Relaxed surfaces of Te5Ca7Sb4Cd4 (R-3m)

Miller indices refer to the conventional cell with roughly a = 4.6 Å, c = 100.0 Å. A slab's termination, or an adsorbate's site, needn't be the most stable one. Unless it was free, the lattice is the bulk crystal's, which may come from another functional.

A (0001) slab (7 Ca, 4 Cd, 4 Sb and 5 Te atoms), relaxed in r2SCAN+rVV10 with the first 14 atoms held:
20
Lattice="4.5829 0 0 -2.2914 3.9689 0 0 0 46.3955" pbc="T T F"
Te 0 0 12.172
Ca 0 2.646 13.971
Te 2.291 1.323 15.772
Ca 0 0 17.572
Te 0 2.646 19.373
Ca 2.291 1.323 21.173
Te 0 0 22.974
Ca 0 2.646 24.774
Te 2.291 1.323 26.574
Ca 0 0 28.368
Sb 0 2.646 30.188
Cd 2.291 1.323 31.236
Cd 0 2.646 33.163
Sb 2.291 1.323 34.213
Cd 0 0 7.788
Sb 0 2.646 8.437
Ca 2.291 1.323 10.377
Ca 0 0 36.018
Sb 0 2.646 37.948
Cd 2.291 1.323 38.596

A (1 0 -1 22) slab (28 Ca, 16 Cd, 16 Sb and 20 Te atoms), relaxed in r2SCAN+rVV10 with the first 36 atoms held:
80
Lattice="4.5829 0 0 0 44.2292 0 0 0 26.2653" pbc="T T F"
Cd 0 12.415 10.805
Te 2.291 6.293 10.884
Ca 0 4.067 11.072
Te 2.291 1.841 11.261
Sb 2.291 21.737 11.442
Ca 0 43.844 11.45
Cd 0 15.607 11.529
Ca 0 19.503 11.638
Te 2.291 41.617 11.638
Cd 0 23.398 11.748
Sb 2.291 17.268 11.834
Ca 0 39.391 11.827
Te 2.291 37.165 12.016
Ca 0 34.939 12.204
Te 2.291 32.713 12.393
Cd 0 26.591 12.472
Ca 0 30.492 12.577
Sb 2.291 28.251 12.778
Sb 0 13.367 13.487
Ca 2.291 11.126 13.688
Cd 2.291 15.027 13.793
Te 0 8.905 13.873
Ca 2.291 6.679 14.061
Te 0 4.453 14.249
Ca 2.291 2.226 14.438
Sb 0 24.349 14.431
Cd 2.291 18.219 14.517
Te 0 0 14.627
Ca 2.291 22.115 14.627
Cd 2.291 26.01 14.736
Sb 0 19.88 14.823
Ca 2.291 42.003 14.816
Te 0 39.776 15.004
Ca 2.291 37.55 15.193
Te 0 35.324 15.381
Cd 2.291 29.203 15.46
Sb 0 8.054 7.223
Ca 2.291 5.869 7.772
Te 0 3.67 7.881
Cd 2.291 9.344 7.942
Ca 2.291 1.506 8.202
Te 0 43.512 8.237
Sb 0 19.062 8.259
Te 0 39.093 8.608
Ca 2.291 41.331 8.577
Sb 0 14.683 8.719
Ca 2.291 16.947 8.702
Cd 2.291 13.12 8.869
Cd 2.291 20.347 8.978
Te 0 34.656 8.979
Ca 2.291 36.912 8.953
Ca 2.291 32.493 9.333
Te 0 30.204 9.355
Sb 0 25.713 9.629
Ca 2.291 28.08 9.691
Cd 2.291 24.166 9.868
Sb 2.291 10.758 10.438
Ca 0 8.427 10.517
Ca 2.291 33.19 15.748
Sb 0 30.86 15.827
Cd 0 17.452 16.397
Ca 0 13.538 16.574
Sb 2.291 15.904 16.636
Ca 0 9.124 16.932
Te 2.291 11.413 16.911
Ca 0 4.705 17.312
Te 2.291 6.962 17.286
Cd 0 21.27 17.287
Cd 0 28.497 17.396
Sb 2.291 26.935 17.546
Ca 0 24.671 17.563
Ca 0 0.286 17.688
Te 2.291 2.525 17.657
Sb 2.291 22.556 18.006
Te 2.291 42.335 18.028
Ca 0 40.112 18.063
Cd 0 32.274 18.323
Te 2.291 37.948 18.385
Ca 0 35.748 18.493
Sb 2.291 33.564 19.042

A (1 0 -1 19) slab (28 Ca, 16 Cd, 16 Sb and 20 Te atoms), relaxed in r2SCAN+rVV10 with the first 33 atoms held:
80
Lattice="4.5829 0 0 -2.2914 41.7246 0 0 0 26.7408" pbc="T T F"
Sb 0 19.519 11.031
Sb 0 15.033 11.102
Ca 2.291 17.276 11.066
Cd 2.291 21.153 11.454
Cd 2.291 24.286 12.405
Te 2.291 6.545 12.536
Ca 0 8.773 12.511
Sb 2.291 11.023 12.47
Te 2.291 2.077 12.593
Ca 0 4.311 12.564
Ca 2.291 41.568 12.621
Ca 2.291 32.631 12.736
Te 0 34.865 12.708
Ca 2.291 37.099 12.679
Te 0 39.334 12.65
Sb 0 25.919 12.83
Ca 2.291 28.169 12.789
Te 0 30.398 12.765
Cd 0 12.657 12.895
Cd 0 15.789 13.846
Ca 0 19.667 14.234
Sb 2.291 21.91 14.199
Sb 2.291 17.424 14.269
Cd 0 23.544 14.622
Sb 0 13.414 15.638
Cd 0 26.677 15.573
Ca 2.291 6.702 15.732
Te 0 8.936 15.703
Ca 2.291 11.164 15.679
Te 0 0 15.818
Ca 2.291 2.234 15.789
Te 0 4.468 15.76
Ca 0 39.49 15.847
Sb 2.291 17.05 7.658
Sb 2.291 12.593 7.756
Cd 0 11.037 8.002
Ca 0 14.861 7.966
Cd 0 18.265 8.468
Sb 0 8.467 9.093
Te 0 4.137 9.344
Ca 2.291 6.302 9.442
Te 2.291 37.032 9.442
Te 2.291 41.464 9.391
Ca 2.291 1.942 9.523
Sb 2.291 23.617 9.522
Te 2.291 32.577 9.497
Cd 0 22.035 9.63
Te 2.291 28.111 9.562
Ca 0 34.829 9.64
Ca 0 39.257 9.579
Ca 0 25.953 9.732
Ca 0 30.392 9.696
Cd 2.291 9.995 9.839
Cd 2.291 13.356 10.525
Te 2.291 37.261 15.804
Te 2.291 32.812 15.873
Ca 0 35.041 15.922
Sb 2.291 28.294 16.074
Ca 0 30.648 16.121
Cd 2.291 15.069 16.227
Cd 2.291 18.364 16.915
Ca 2.291 22.008 17.327
Sb 0 24.249 17.507
Cd 2.291 25.822 17.46
Sb 0 19.883 17.694
Cd 2.291 29.556 18.643
Ca 0 13.389 18.733
Ca 0 4.513 18.834
Ca 0 8.957 18.776
Cd 0 17.282 18.773
Ca 0 0.077 18.888
Te 2.291 11.202 18.916
Ca 2.291 37.385 18.9
Te 2.291 2.298 19.018
Te 2.291 6.745 18.962
Sb 2.291 15.725 19.027
Ca 2.291 33.005 19.023
Te 0 35.207 19.099
Te 0 39.59 19.058
Sb 0 30.804 19.432

A (1 0 -1 10) slab (21 Ca, 12 Cd, 12 Sb and 15 Te atoms), relaxed in r2SCAN+rVV10 with the first 26 atoms held:
60
Lattice="4.5829 0 0 0 35.8347 0 0 0 28.0505" pbc="T T F"
Cd 0 14.227 11.74
Te 0 21.327 11.766
Ca 0 34.993 12.031
Ca 2.291 23.488 12.331
Te 2.291 1.32 12.596
Cd 2.291 8.42 12.623
Te 0 25.65 12.896
Ca 0 3.475 13.163
Sb 0 9.884 13.465
Cd 0 16.995 13.487
Ca 2.291 27.812 13.46
Sb 2.291 5.655 13.721
Ca 2.291 12.056 14.025
Te 0 29.974 14.025
Sb 2.291 18.457 14.329
Cd 0 7.117 14.564
Sb 0 14.228 14.586
Ca 2.291 32.135 14.59
Ca 0 20.637 14.887
Te 0 34.297 15.155
Cd 2.291 15.692 15.428
Te 2.291 22.793 15.454
Ca 2.291 0.624 15.72
Ca 0 24.954 16.019
Te 0 2.785 16.285
Cd 0 9.886 16.311
Ca 0 18.186 7.886
Te 2.291 20.147 7.991
Ca 0 22.301 8.862
Te 2.291 24.379 9.185
Cd 0 6.816 9.563
Sb 2.291 8.461 9.73
Cd 2.291 15.472 9.718
Sb 0 4.037 9.802
Ca 0 26.499 9.962
Te 2.291 28.639 10.322
Ca 0 10.549 10.382
Sb 2.291 12.84 10.64
Sb 0 16.985 10.588
Cd 2.291 5.213 10.894
Ca 0 30.734 11.043
Ca 2.291 19.214 11.242
Te 2.291 32.884 11.432
Te 2.291 27.063 16.619
Ca 2.291 4.899 16.809
Ca 0 29.213 17.008
Cd 2.291 18.899 17.156
Sb 2.291 11.273 17.41
Sb 0 7.128 17.462
Ca 0 13.563 17.669
Te 2.291 31.308 17.728
Ca 0 33.448 18.088
Sb 0 20.075 18.249
Cd 2.291 8.641 18.333
Sb 2.291 15.651 18.32
Cd 0 17.297 18.488
Te 2.291 35.568 18.865
Ca 0 1.812 19.188
Te 2.291 3.966 20.06
Ca 0 5.926 20.164

A (1 0 -1 10) slab (21 Ca, 12 Cd, 12 Sb and 15 Te atoms), relaxed in r2SCAN+rVV10 with the first 26 atoms held:
60
Lattice="4.5829 0 0 0 35.8347 0 0 0 28.0505" pbc="T T F"
Cd 0 14.227 11.74
Te 0 21.327 11.766
Ca 0 34.993 12.031
Ca 2.291 23.488 12.331
Te 2.291 1.32 12.596
Cd 2.291 8.42 12.623
Te 0 25.65 12.896
Ca 0 3.475 13.163
Sb 0 9.884 13.465
Cd 0 16.995 13.487
Ca 2.291 27.812 13.46
Sb 2.291 5.655 13.721
Ca 2.291 12.056 14.025
Te 0 29.974 14.025
Sb 2.291 18.457 14.329
Cd 0 7.117 14.564
Sb 0 14.228 14.586
Ca 2.291 32.135 14.59
Ca 0 20.637 14.887
Te 0 34.297 15.155
Cd 2.291 15.692 15.428
Te 2.291 22.793 15.454
Ca 2.291 0.624 15.72
Ca 0 24.954 16.019
Te 0 2.785 16.285
Cd 0 9.886 16.311
Ca 0 18.253 7.877
Te 2.291 20.189 7.978
Ca 0 22.333 8.872
Te 2.291 24.399 9.187
Cd 0 6.804 9.59
Sb 2.291 8.459 9.731
Sb 0 4.023 9.816
Cd 2.291 15.464 9.809
Ca 0 26.515 9.968
Te 2.291 28.648 10.323
Ca 0 10.513 10.375
Sb 2.291 12.826 10.643
Sb 0 17.004 10.56
Cd 2.291 5.161 10.892
Ca 0 30.74 11.045
Ca 2.291 19.223 11.254
Te 2.291 32.886 11.434
Te 2.291 27.062 16.617
Ca 2.291 4.89 16.796
Ca 0 29.207 17.006
Cd 2.291 18.951 17.158
Sb 2.291 11.287 17.408
Sb 0 7.109 17.491
Ca 0 13.6 17.675
Te 2.291 31.299 17.728
Ca 0 33.432 18.083
Cd 2.291 8.649 18.241
Sb 0 20.089 18.234
Sb 2.291 15.653 18.32
Cd 0 17.308 18.46
Te 2.291 35.548 18.864
Ca 0 1.78 19.179
Te 2.291 3.924 20.072
Ca 0 5.86 20.174
